Relaxed structures: Amm2 BaTiO3(100) on Fm-3m CaS(100)

1 cell of BaTiO3(100) on 1 of CaS(100), with [01-1] along [011]; the film is strained by +0.3% and +0.0% in the plane and +0.1% along its normal. The learned potential PET-MAD placed the film on the substrate, for up to three pairs of terminations. DFT then relaxed up to 6 Å on each side of the interface, with the rest of the substrate held and the rest of the film rigid, and the same atoms of each slab alone.

The interface (5 Ba, 7 Ca, 15 O, 7 S and 5 Ti atoms), relaxed in r2SCAN+rVV10:
39
Lattice="4.0193 0 0 0 4.0193 0 0 0 50.4" pbc="T T F"
S 2.013 2.008 6.638
Ca 0.003 4.017 6.719
Ca 2.012 2.009 9.478
S 0.001 4.019 9.512
Ca 0 0 12.335
S 2.01 2.01 12.335
S 0 0 15.177
Ca 2.01 2.01 15.177
Ca 0 0 18.019
S 2.01 2.01 18.019
Ca 2.009 2.011 20.807
S 0.001 0.001 20.902
S 2.025 1.999 23.55
Ca 4.004 0.019 23.981
O 0.038 2.021 25.925
O 2.004 3.987 25.926
Ti 1.886 2.137 25.968
Ba 3.957 0.067 27.922
O 2.014 2.011 27.938
O 0.033 2.027 29.915
Ti 1.895 2.13 29.919
O 1.998 3.993 29.916
Ba 3.961 0.067 31.9
O 2.009 2.015 31.901
O 0.03 2.002 33.889
Ti 1.903 2.139 33.887
O 1.98 3.983 33.889
Ba 3.961 0.067 35.878
O 2.009 2.015 35.878
O 0.03 2.002 37.866
Ti 1.903 2.139 37.865
O 1.98 3.983 37.866
Ba 3.963 0.064 39.826
O 2.008 2.016 39.835
O 0.009 2.029 41.864
Ti 1.918 2.106 41.877
O 1.989 4.012 41.864
Ba 3.961 0.068 43.719
O 2.007 2.013 43.767

The strained slab of Amm2 BaTiO3(100) alone (5 Ba, 15 O and 5 Ti atoms), relaxed in r2SCAN+rVV10:
25
Lattice="4.0193 0 0 0 4.0193 0 0 0 32" pbc="T T F"
O 0.087 1.988 7.096
O 2.039 3.939 7.096
Ti 1.891 2.135 7.208
Ba 3.967 0.059 8.995
O 2.012 2.015 9.079
O 0.036 2.026 11.069
Ti 1.887 2.138 11.083
O 1.999 3.99 11.069
Ba 3.958 0.07 13.046
O 2.006 2.019 13.047
O 0.028 2.006 15.035
Ti 1.9 2.143 15.034
O 1.977 3.987 15.035
Ba 3.958 0.07 17.024
O 2.006 2.019 17.024
O 0.028 2.006 19.013
Ti 1.9 2.143 19.011
O 1.977 3.987 19.012
Ba 3.96 0.068 20.972
O 2.005 2.02 20.981
O 0.006 2.033 23.01
Ti 1.916 2.11 23.023
O 1.986 4.016 23.01
Ba 3.958 0.071 24.865
O 2.004 2.016 24.913

The interface (5 Ba, 7 Ca, 15 O, 7 S and 5 Ti atoms), relaxed in r2SCAN+rVV10:
39
Lattice="4.0193 0 0 0 4.0193 0 0 0 51.2" pbc="T T F"
S 2.013 2.008 6.756
Ca 0.003 4.017 6.838
Ca 2.012 2.009 9.597
S 0.001 4.019 9.631
Ca 0 0 12.454
S 2.01 2.01 12.454
S 0 0 15.296
Ca 2.01 2.01 15.296
Ca 0 0 18.138
S 2.01 2.01 18.138
Ca 2.006 2.008 20.945
S 4.016 4.017 20.995
S 2.004 2.006 23.726
Ca 4.014 4.015 23.895
O 0.009 4 26.567
Ba 1.982 2.026 26.73
Ti 3.949 0.059 28.522
O 0 1.96 28.559
O 2.048 4.007 28.559
O 0.021 3.988 30.547
Ba 1.979 2.031 30.566
Ti 3.937 0.089 32.525
O 4.014 1.934 32.526
O 2.064 3.972 32.526
Ba 1.976 2.036 34.515
O 0.024 3.985 34.515
Ti 3.937 0.089 36.502
O 4.014 1.934 36.504
O 2.064 3.972 36.504
Ba 1.976 2.036 38.493
O 0.024 3.985 38.493
Ti 3.923 0.086 40.454
O 0.021 1.931 40.47
O 2.078 3.986 40.471
Ba 1.981 2.029 42.538
O 0.027 3.981 42.456
Ti 3.926 0.084 44.333
O 0.055 1.885 44.455
O 2.126 3.954 44.454

The strained slab of Amm2 BaTiO3(100) alone (5 Ba, 15 O and 5 Ti atoms), relaxed in r2SCAN+rVV10:
25
Lattice="4.0193 0 0 0 4.0193 0 0 0 32" pbc="T T F"
Ba 1.974 2.031 7.133
O 0.018 3.988 7.081
Ti 3.955 0.051 8.975
O 0 1.969 8.992
O 2.037 4.005 8.991
Ba 1.976 2.031 11.025
O 0.018 3.989 11.009
Ti 3.934 0.09 12.985
O 4.011 1.935 12.986
O 2.061 3.973 12.987
Ba 1.973 2.037 14.975
O 0.021 3.986 14.976
Ti 3.934 0.09 16.963
O 4.011 1.935 16.964
O 2.061 3.973 16.964
Ba 1.973 2.037 18.953
O 0.021 3.986 18.953
Ti 3.92 0.087 20.914
O 0.018 1.932 20.93
O 2.075 3.987 20.931
O 0.024 3.982 22.916
Ba 1.978 2.03 22.998
Ti 3.923 0.085 24.794
O 0.052 1.885 24.915
O 2.123 3.955 24.914
